Relaxed point defects in InGaAsP (R3m)

Each is one defect in a periodic cell, named by the atoms that it adds and removes. Nearby atoms may have rearranged, and its site needn't be the most stable one. Unless it was free, the lattice is the bulk crystal's, which may come from another functional.

Nb in place of one In atom (As12Ga12In11NbP12, atomic moments summing to 1.6 μB), loosely relaxed in HSE06:
48
Lattice="-8.1306 2.3471 -6.7053 -2.0326 -8.2149 -6.7053 -10.1633 1.1736 6.7053" pbc="T T T"
Nb -10.124 -5.846 -13.332
P -10.157 -5.861 -10.858
Ga -10.163 -3.515 -10.159
As -3.962 -7.12 -7.73
As -14.24 -3.525 -7.732
As -10.164 -3.479 -7.718
As -6.107 -3.527 -7.734
As -8.148 0.128 -7.732
In -16.282 -4.699 -6.71
In -12.196 -4.683 -6.71
In -8.149 -4.706 -6.723
In -4.077 -4.735 -6.729
In -6.139 -1.164 -6.731
In -10.154 -1.122 -6.706
P -16.26 -4.699 -4.164
P -12.198 -4.694 -4.166
P -8.137 -4.696 -4.178
P -4.075 -4.702 -4.179
P -18.295 -1.173 -4.166
P -14.232 -1.172 -4.164
P -10.167 -1.168 -4.162
P -6.108 -1.177 -4.181
P -12.191 2.34 -4.162
Ga -14.224 -5.87 -3.475
Ga -10.157 -5.865 -3.484
Ga -6.101 -5.871 -3.472
Ga -4.076 -2.353 -3.486
Ga -16.26 -2.349 -3.467
Ga -12.193 -2.345 -3.467
Ga -8.133 -2.346 -3.47
Ga -14.226 1.179 -3.465
Ga -6.096 1.172 -3.456
Ga -10.151 1.18 -3.449
As -10.222 -5.904 -1.027
As -12.21 -2.354 -1.026
As -8.142 -2.357 -1.024
As -4.075 -2.351 -1.042
As -14.242 1.168 -1.025
As -10.161 1.176 -1.011
As -6.066 1.152 -1.015
In -10.183 -3.539 -0.006
In -6.104 -3.524 -0.001
In -12.205 -0.004 -0.01
In -8.124 -0.008 -0.006
In -4.018 -0.014 0
P -12.205 -0.004 2.533
P -8.134 -0.003 2.539
Ga -10.166 -1.171 3.228

Nb in place of one In atom (As12Ga12In11NbP12, charge -2, atomic moments summing to 1.6 μB), relaxed in HSE06:
48
Lattice="-8.1306 2.3471 -6.7053 -2.0326 -8.2149 -6.7053 -10.1633 1.1736 6.7053" pbc="T T T"
Nb -10.143 -5.804 -12.807
Ga -10.112 -3.516 -10.459
P -10.203 -5.979 -10.415
As -10.158 -3.462 -7.894
As -3.823 -7.159 -7.674
As -14.254 -3.536 -7.749
As -6.132 -3.492 -7.75
As -8.155 0.334 -7.657
In -4.113 -4.759 -6.771
In -12.151 -4.683 -6.794
In -8.194 -4.692 -6.779
In -10.086 -1.145 -6.777
In -16.34 -4.665 -6.735
P -16.229 -4.702 -4.17
P -12.193 -4.733 -4.219
P -8.129 -4.686 -4.206
P -4.109 -4.681 -4.215
P -10.208 -1.259 -4.211
P -14.233 -1.179 -4.181
P -6.085 -1.195 -4.213
P -18.247 -1.061 -4.186
P -12.219 2.323 -4.173
Ga -6.105 -5.864 -3.495
Ga -12.214 -2.412 -3.494
Ga -8.12 -2.351 -3.5
Ga -4.086 -2.372 -3.484
Ga -16.278 -2.328 -3.486
Ga -10.243 1.05 -3.508
Ga -6.027 1.129 -3.49
Ga -14.248 1.189 -3.479
Ga -14.209 -5.883 -3.423
Ga -10.149 -5.845 -3.397
As -8.137 -2.333 -1.053
As -12.223 -2.36 -1.041
As -4.063 -2.357 -1.039
As -10.199 1.135 -1.028
As -6.003 1.138 -1.025
As -14.236 1.176 -1.03
As -10.363 -5.936 -0.932
In -16.355 0.07 -0.072
In -10.168 -3.545 -0.032
In -6.105 -3.524 -0.027
In -12.225 -0.024 0.024
In -8.104 0.028 -0.033
In -3.936 0.005 -0.013
P -8.114 0.05 2.523
P -12.215 -0.017 2.559
Ga -10.122 -1.115 3.305

Nb in place of one In atom (As12Ga12In11NbP12, charge -4), loosely relaxed in HSE06:
48
Lattice="-8.1306 2.3471 -6.7053 -2.0326 -8.2149 -6.7053 -10.1633 1.1736 6.7053" pbc="T T T"
Nb -10.1 -5.818 -12.282
Ga -10.148 -3.499 -10.89
P -10.201 -5.875 -9.973
As -10.187 -3.482 -7.993
As -6.182 -3.552 -7.741
As -14.17 -3.538 -7.728
As -3.773 -7.233 -7.456
As -8.168 0.374 -7.46
In -8.287 -4.77 -6.798
In -4.132 -4.771 -6.772
In -10.068 -1.245 -6.772
In -6.214 -1.165 -6.773
In -12.077 -4.754 -6.749
In -16.268 -4.643 -6.715
Ga -10.134 1.206 -4.289
P -8.175 -4.705 -4.17
P -4.149 -4.613 -4.21
P -10.205 -1.254 -4.197
P -6.086 -1.26 -4.212
P -14.232 -1.157 -4.158
Ga -6.084 1.203 -4.179
P -12.302 2.374 -4.2
P -16.083 -4.696 -4.136
P -12.155 -4.718 -4.142
P -18.219 -1 -4.135
Ga -6.113 -5.837 -3.483
Ga -8.124 -2.353 -3.481
Ga -16.268 -2.337 -3.476
Ga -12.199 -2.376 -3.434
Ga -4.097 -2.347 -3.419
Ga -14.272 1.214 -3.434
Ga -10.167 -5.856 -3.269
Ga -14.119 -5.872 -3.239
As -6.089 1.157 -1.29
As -10.211 1.164 -1.214
As -12.222 -2.324 -0.973
As -8.133 -2.267 -1.021
As -4.025 -2.309 -0.973
As -14.237 1.164 -0.971
As -10.381 -5.983 -0.769
In -4.092 0.141 -0.068
In -10.139 -3.535 -0.009
In -6.092 -3.501 -0.025
In -8.139 0.155 -0.049
In -12.124 0.059 0.071
P -12.196 0.019 2.64
P -8.15 0.068 2.558
Ga -10.129 -1.055 3.462

Nb in place of one In atom (As12Ga12In11NbP12, charge -3, atomic moments summing to 0.8 μB), relaxed in HSE06:
48
Lattice="-8.1306 2.3471 -6.7053 -2.0326 -8.2149 -6.7053 -10.1633 1.1736 6.7053" pbc="T T T"
Nb -10.108 -5.819 -12.46
Ga -10.092 -3.545 -10.838
P -10.438 -6.011 -10.152
As -10.132 -3.46 -7.999
As -14.179 -3.515 -7.747
As -6.14 -3.528 -7.744
As -3.744 -7.213 -7.538
As -8.132 0.389 -7.541
In -4.114 -4.77 -6.773
In -12.07 -4.669 -6.779
In -8.235 -4.737 -6.788
In -10.07 -1.181 -6.789
In -6.201 -1.151 -6.773
In -16.241 -4.636 -6.703
P -12.135 -4.724 -4.174
P -8.15 -4.687 -4.168
P -4.106 -4.636 -4.222
P -10.223 -1.258 -4.209
P -14.225 -1.154 -4.161
P -6.082 -1.212 -4.222
P -12.313 2.362 -4.21
P -16.074 -4.675 -4.141
P -18.195 -1.002 -4.141
Ga -6.097 1.274 -4.122
Ga -6.084 -5.826 -3.492
Ga -12.211 -2.396 -3.459
Ga -16.241 -2.322 -3.477
Ga -8.101 -2.33 -3.49
Ga -10.424 1.04 -3.508
Ga -14.293 1.212 -3.46
Ga -4.11 -2.356 -3.444
Ga -14.118 -5.864 -3.317
Ga -10.146 -5.844 -3.286
As -6.044 1.197 -1.296
As -12.206 -2.359 -1.001
As -8.113 -2.287 -1.04
As -4.042 -2.317 -1.003
As -10.261 1.133 -0.995
As -14.256 1.192 -1.001
As -10.326 -5.951 -0.786
In -8.06 0.118 -0.078
In -4.041 0.109 -0.084
In -10.116 -3.514 0.002
In -6.087 -3.501 -0.019
In -12.261 -0.024 0.09
P -8.144 0.088 2.528
P -12.214 0.009 2.628
Ga -10.123 -1.058 3.386

Nb in place of one In atom (As12Ga12In11NbP12, charge -1, atomic moments summing to 2.2 μB), relaxed in HSE06:
48
Lattice="-8.1306 2.3471 -6.7053 -2.0326 -8.2149 -6.7053 -10.1633 1.1736 6.7053" pbc="T T T"
Nb -10.125 -5.847 -13.096
P -10.181 -5.872 -10.637
Ga -10.164 -3.494 -10.16
As -6.107 -3.527 -7.756
As -3.883 -7.146 -7.737
As -14.257 -3.526 -7.745
As -10.163 -3.443 -7.713
As -8.131 0.208 -7.74
In -4.081 -4.763 -6.759
In -8.152 -4.708 -6.75
In -6.164 -1.153 -6.76
In -16.33 -4.682 -6.745
In -12.198 -4.669 -6.728
In -10.109 -1.08 -6.715
P -16.264 -4.705 -4.188
P -12.195 -4.695 -4.188
P -8.117 -4.688 -4.2
P -4.074 -4.696 -4.196
P -18.3 -1.172 -4.189
P -14.235 -1.175 -4.177
P -10.168 -1.169 -4.166
P -6.103 -1.179 -4.197
P -12.195 2.339 -4.167
Ga -14.229 -5.861 -3.465
Ga -10.148 -5.859 -3.481
Ga -6.095 -5.862 -3.486
Ga -16.271 -2.355 -3.489
Ga -12.194 -2.355 -3.478
Ga -4.075 -2.352 -3.488
Ga -8.122 -2.347 -3.486
Ga -14.236 1.181 -3.477
Ga -6.08 1.162 -3.457
Ga -10.186 1.161 -3.423
As -10.303 -5.95 -1.046
As -12.209 -2.351 -1.034
As -8.151 -2.37 -1.039
As -4.074 -2.35 -1.042
As -6.035 1.134 -1.01
As -14.237 1.164 -1.032
As -10.175 1.168 -0.982
In -10.188 -3.589 -0.04
In -6.104 -3.523 -0.014
In -12.219 -0.015 0.01
In -8.113 -0.015 -0.024
In -3.959 0.004 -0.01
P -12.209 -0.006 2.538
P -8.132 0.002 2.516
Ga -10.158 -1.178 3.237
